Relaxed structures: F-43m AlAs(110) on R3m MoS2(0001)

4 cells of AlAs(110) on 10 of MoS2(0001), with [001] along [10-10]; the film is strained by −0.9% and −2.9% in the plane and +1.4% along its normal. The learned potential PET-MAD placed the film on the substrate, for up to three pairs of terminations. DFT then relaxed up to 6 Å on each side of the interface, with the rest of the substrate held and the rest of the film rigid, and the same atoms of each slab alone.

The strained slab of F-43m AlAs(110) alone (36 Al and 36 As atoms), relaxed in r2SCAN+rVV10:
72
Lattice="0 5.5037 0 -15.8878 0 0 0 0 30.24" pbc="T T F"
As -14.207 5.112 6.748
As -10.235 5.112 6.748
As -6.263 5.112 6.748
As -2.291 5.112 6.748
Al -12.221 0.77 7.436
Al -8.249 0.77 7.436
Al -4.277 0.77 7.436
Al -0.305 0.77 7.436
Al -14.206 3.966 8.925
Al -10.234 3.966 8.925
Al -6.262 3.965 8.925
Al -2.29 3.965 8.925
As -12.22 2.558 9.049
As -8.248 2.558 9.049
As -4.276 2.558 9.049
As -0.304 2.558 9.049
As -14.206 5.275 11.028
As -10.234 5.275 11.028
As -6.262 5.275 11.028
As -2.29 5.275 11.027
Al -12.22 1.18 11.078
Al -8.248 1.18 11.078
Al -4.276 1.18 11.078
Al -0.304 1.18 11.078
As -12.22 2.552 13.086
As -8.248 2.552 13.086
As -4.276 2.552 13.086
As -0.304 2.552 13.086
Al -14.206 3.947 13.086
Al -10.234 3.947 13.086
Al -6.262 3.947 13.086
Al -2.29 3.947 13.086
Al -12.22 1.195 15.118
Al -8.248 1.195 15.118
Al -4.276 1.195 15.118
Al -0.304 1.195 15.118
As -14.206 5.304 15.118
As -10.234 5.304 15.118
As -6.262 5.304 15.118
As -2.29 5.304 15.118
As -12.22 2.552 17.15
As -8.248 2.552 17.15
As -4.276 2.552 17.15
As -0.304 2.552 17.15
Al -14.206 3.947 17.151
Al -10.234 3.947 17.151
Al -6.262 3.947 17.151
Al -2.29 3.947 17.151
Al -12.22 1.177 19.155
Al -8.248 1.177 19.155
Al -4.276 1.177 19.155
Al -0.304 1.177 19.155
As -14.206 5.274 19.203
As -10.234 5.274 19.203
As -6.262 5.274 19.203
As -2.29 5.274 19.203
As -12.222 2.555 21.178
As -8.249 2.555 21.178
As -4.278 2.555 21.178
As -0.306 2.555 21.178
Al -14.207 3.962 21.311
Al -10.235 3.962 21.311
Al -6.263 3.962 21.311
Al -2.291 3.962 21.311
Al -12.224 0.756 22.785
Al -8.252 0.756 22.785
Al -4.28 0.756 22.785
Al -0.308 0.756 22.785
As -14.21 5.106 23.48
As -10.238 5.106 23.48
As -6.266 5.106 23.48
As -2.294 5.106 23.48
